Relaxed structures from a DFT study of cyclo[CH(SiCl)CHCHCHCH] adsorbed on Si-terminated C49-TiSi2(021) (axes a < c < b)

They can include metastable forms and reference structures, such as a clean host or a free molecule. Learned potentials proposed many of the starting structures, and made any amorphous part.

A slab (C5ClH5Si61Ti30), relaxed in rev-vdW-DF2 with the first 50 atoms held:
102
Lattice="11.7086 0 0 -1.6479 11.592 0 0 0 25" pbc="T T F"
Si 1.822 2.099 6
Si 10.859 4.418 6
Si 8.188 6.736 6
Si 5.517 9.055 6
Si 2.845 11.373 6
Si 8.806 2.053 6.371
Si 6.135 4.371 6.371
Si 3.464 6.689 6.371
Si 0.793 9.008 6.371
Si 9.83 11.326 6.371
Ti 7.108 0.096 7.026
Ti 4.437 2.414 7.026
Ti 1.766 4.732 7.026
Ti -0.906 7.051 7.026
Ti 8.132 9.369 7.026
Ti 11.299 2.226 7.299
Ti 8.627 4.544 7.299
Ti 5.956 6.863 7.299
Ti 3.285 9.181 7.299
Ti 0.614 11.499 7.299
Si 9.6 0.269 7.954
Si 6.929 2.587 7.954
Si 4.258 4.906 7.954
Si 1.586 7.224 7.954
Si -1.085 9.543 7.954
Si 4.876 0.222 8.325
Si 2.205 2.541 8.325
Si -0.466 4.859 8.325
Si 8.571 7.177 8.325
Si 5.9 9.496 8.325
Si 0.732 0.844 9.162
Si 9.77 3.162 9.162
Si 7.098 5.481 9.162
Si 4.427 7.799 9.162
Si 1.756 10.117 9.162
Si 7.717 0.797 9.533
Si 5.045 3.115 9.533
Si 2.374 5.434 9.533
Si -0.297 7.752 9.533
Si 8.74 10.07 9.533
Ti 3.347 1.158 10.188
Ti 0.676 3.477 10.188
Ti 9.713 5.795 10.188
Ti 7.042 8.114 10.188
Ti 4.371 10.432 10.188
Ti 10.209 0.97 10.46
Ti 7.538 3.289 10.46
Ti 4.866 5.607 10.46
Ti 2.195 7.926 10.46
Ti -0.476 10.244 10.46
Si 5.832 1.351 11.143
Si 3.178 3.655 11.14
Si 0.493 5.979 11.119
Si 9.551 8.295 11.132
Si 6.877 10.605 11.138
Si 1.143 1.321 11.511
Si 10.194 3.651 11.516
Si 7.515 5.954 11.51
Si 4.846 8.252 11.487
Si 2.132 10.584 11.476
Si 8.724 1.954 12.318
Si 6.03 4.265 12.313
Si 0.704 8.912 12.348
Si 9.734 11.204 12.312
Si 3.378 6.597 12.379
Si 1.248 4.168 12.774
Si 10.277 6.459 12.806
Si 7.673 8.753 12.808
Si 4.966 11.13 12.79
Si 3.914 1.832 12.926
Ti 3.243 9.129 13.209
Ti 11.262 2.176 13.34
Ti 8.578 4.49 13.332
Ti 5.93 6.805 13.32
Ti 0.546 11.448 13.311
Ti 1.076 6.695 13.549
Ti 6.484 2.077 13.577
Ti 3.777 4.382 13.621
Ti 10.209 8.983 13.622
Ti 7.505 11.344 13.594
Si -0.544 4.772 14.348
Si 5.848 9.434 14.257
Si 3.093 11.548 14.268
Si 2.041 2.508 14.35
Si 8.502 7.072 14.374
Si 8.892 2.156 14.633
Si 6.203 4.48 14.628
Si 9.93 11.399 14.623
Si 3.385 6.802 14.754
Si 0.964 9.034 14.777
Si 4.328 8.681 15.867
C 3.205 11.418 16.238
H 5.729 0.359 16.63
C 1.614 9.61 16.589
C 3.521 0.353 16.674
C 3.127 9.934 16.694
H 3.3 1.417 16.767
C 0.99 10.935 16.866
H -0.057 11.06 17.142
H 1.299 8.795 17.259
Cl 5.454 7.866 17.455
H 3.392 9.919 17.77

A slab (C5ClH5Si61Ti30), relaxed in rev-vdW-DF2 with the first 50 atoms held:
102
Lattice="11.7086 0 0 -1.6479 11.592 0 0 0 25" pbc="T T F"
Si 1.822 2.099 6
Si 10.859 4.418 6
Si 8.188 6.736 6
Si 5.517 9.055 6
Si 2.845 11.373 6
Si 8.806 2.053 6.371
Si 6.135 4.371 6.371
Si 3.464 6.689 6.371
Si 0.793 9.008 6.371
Si 9.83 11.326 6.371
Ti 7.108 0.096 7.026
Ti 4.437 2.414 7.026
Ti 1.766 4.732 7.026
Ti -0.906 7.051 7.026
Ti 8.132 9.369 7.026
Ti 11.299 2.226 7.299
Ti 8.627 4.544 7.299
Ti 5.956 6.863 7.299
Ti 3.285 9.181 7.299
Ti 0.614 11.499 7.299
Si 9.6 0.269 7.954
Si 6.929 2.587 7.954
Si 4.258 4.906 7.954
Si 1.586 7.224 7.954
Si -1.085 9.543 7.954
Si 4.876 0.222 8.325
Si 2.205 2.541 8.325
Si -0.466 4.859 8.325
Si 8.571 7.177 8.325
Si 5.9 9.496 8.325
Si 0.732 0.844 9.162
Si 9.77 3.162 9.162
Si 7.098 5.481 9.162
Si 4.427 7.799 9.162
Si 1.756 10.117 9.162
Si 7.717 0.797 9.533
Si 5.045 3.115 9.533
Si 2.374 5.434 9.533
Si -0.297 7.752 9.533
Si 8.74 10.07 9.533
Ti 3.347 1.158 10.188
Ti 0.676 3.477 10.188
Ti 9.713 5.795 10.188
Ti 7.042 8.114 10.188
Ti 4.371 10.432 10.188
Ti 10.209 0.97 10.46
Ti 7.538 3.289 10.46
Ti 4.866 5.607 10.46
Ti 2.195 7.926 10.46
Ti -0.476 10.244 10.46
Si 0.511 5.965 11.143
Si 9.538 8.291 11.136
Si 6.858 10.619 11.143
Si 5.849 1.337 11.153
Si 3.172 3.661 11.154
Si 1.096 1.298 11.466
Si 10.175 3.639 11.494
Si 7.524 5.971 11.496
Si 4.841 8.267 11.494
Si 2.155 10.542 11.466
Si 8.695 1.94 12.311
Si 6.06 4.285 12.309
Si 3.369 6.563 12.311
Si 0.675 8.878 12.355
Si 9.718 11.192 12.355
Si 10.306 6.472 12.805
Si 7.629 8.796 12.805
Si 3.919 1.818 12.86
Si 1.271 4.135 12.913
Si 4.939 11.114 12.913
Ti 0.542 11.417 13.184
Ti 11.217 2.198 13.303
Ti 8.604 4.51 13.307
Ti 5.925 6.835 13.307
Ti 3.269 9.097 13.303
Ti 6.464 2.102 13.589
Ti 3.843 4.377 13.589
Ti 1.132 6.675 13.617
Ti 10.151 8.998 13.588
Ti 7.472 11.334 13.617
Si 1.983 2.234 14.3
Si 8.499 7.095 14.347
Si 2.956 11.552 14.3
Si -0.576 4.79 14.367
Si 5.846 9.378 14.367
Si 8.88 2.179 14.62
Si 6.298 4.559 14.603
Si 3.579 6.779 14.62
Si 1.023 9.087 14.696
Si 9.876 11.565 14.696
Si 0.06 10.862 15.923
C 4.379 0.486 16.208
C 2.536 2.086 16.208
C 4.874 1.885 16.366
H 5.937 2.139 16.431
C 3.851 2.773 16.366
H 3.953 3.861 16.431
C 2.881 0.622 16.606
H 1.711 2.513 16.799
H 3.271 11.322 16.799
Cl -0.764 9.913 17.611
H 2.823 0.555 17.711

A slab (C5ClH5Si61Ti30), relaxed in rev-vdW-DF2 with the first 50 atoms held:
102
Lattice="11.7086 0 0 -1.6479 11.592 0 0 0 25" pbc="T T F"
Si 1.822 2.099 6
Si 10.859 4.418 6
Si 8.188 6.736 6
Si 5.517 9.055 6
Si 2.845 11.373 6
Si 8.806 2.053 6.371
Si 6.135 4.371 6.371
Si 3.464 6.689 6.371
Si 0.793 9.008 6.371
Si 9.83 11.326 6.371
Ti 7.108 0.096 7.026
Ti 4.437 2.414 7.026
Ti 1.766 4.732 7.026
Ti -0.906 7.051 7.026
Ti 8.132 9.369 7.026
Ti 11.299 2.226 7.299
Ti 8.627 4.544 7.299
Ti 5.956 6.863 7.299
Ti 3.285 9.181 7.299
Ti 0.614 11.499 7.299
Si 9.6 0.269 7.954
Si 6.929 2.587 7.954
Si 4.258 4.906 7.954
Si 1.586 7.224 7.954
Si -1.085 9.543 7.954
Si 4.876 0.222 8.325
Si 2.205 2.541 8.325
Si -0.466 4.859 8.325
Si 8.571 7.177 8.325
Si 5.9 9.496 8.325
Si 0.732 0.844 9.162
Si 9.77 3.162 9.162
Si 7.098 5.481 9.162
Si 4.427 7.799 9.162
Si 1.756 10.117 9.162
Si 7.717 0.797 9.533
Si 5.045 3.115 9.533
Si 2.374 5.434 9.533
Si -0.297 7.752 9.533
Si 8.74 10.07 9.533
Ti 3.347 1.158 10.188
Ti 0.676 3.477 10.188
Ti 9.713 5.795 10.188
Ti 7.042 8.114 10.188
Ti 4.371 10.432 10.188
Ti 10.209 0.97 10.46
Ti 7.538 3.289 10.46
Ti 4.866 5.607 10.46
Ti 2.195 7.926 10.46
Ti -0.476 10.244 10.46
Si 5.851 1.331 11.098
Si 0.502 5.98 11.125
Si 9.53 8.299 11.124
Si 6.865 10.609 11.134
Si 3.16 3.664 11.153
Si 1.107 1.286 11.488
Si 10.185 3.64 11.506
Si 7.505 5.962 11.511
Si 4.839 8.263 11.512
Si 2.146 10.562 11.486
Si 8.73 1.942 12.312
Si 6.036 4.277 12.345
Si 3.368 6.561 12.321
Si 0.687 8.886 12.324
Si 9.717 11.204 12.326
Si 4.005 1.805 12.758
Si 1.235 4.172 12.84
Si 10.281 6.491 12.763
Si 7.615 8.78 12.799
Si 4.951 11.095 12.825
Ti 11.223 2.174 13.347
Ti 8.592 4.499 13.328
Ti 3.238 9.111 13.325
Ti 0.568 11.447 13.328
Ti 5.907 6.805 13.362
Ti 6.506 2.053 13.533
Ti 3.795 4.354 13.648
Ti 1.11 6.701 13.602
Ti 10.151 9.006 13.597
Ti 7.479 11.32 13.607
Si 2.052 2.332 14.255
Si -0.628 4.848 14.334
Si 3.039 11.587 14.331
Si 8.496 7.093 14.357
Si 5.831 9.392 14.37
Si 8.88 2.161 14.633
Si 3.538 6.812 14.625
Si 0.869 9.118 14.64
Si 9.927 11.417 14.644
Si 6.299 4.445 14.671
H 3.233 4.431 15.685
Si 5.526 1.663 15.828
C 3.051 3.322 15.757
C 1.684 2.938 16.198
H 0.849 3.644 16.174
C 4.014 2.538 16.647
C 1.817 1.89 17.192
H 4.544 3.264 17.306
Cl 6.51 0.893 17.517
C 3.126 1.647 17.452
H 0.969 1.379 17.648
H 3.512 0.909 18.154
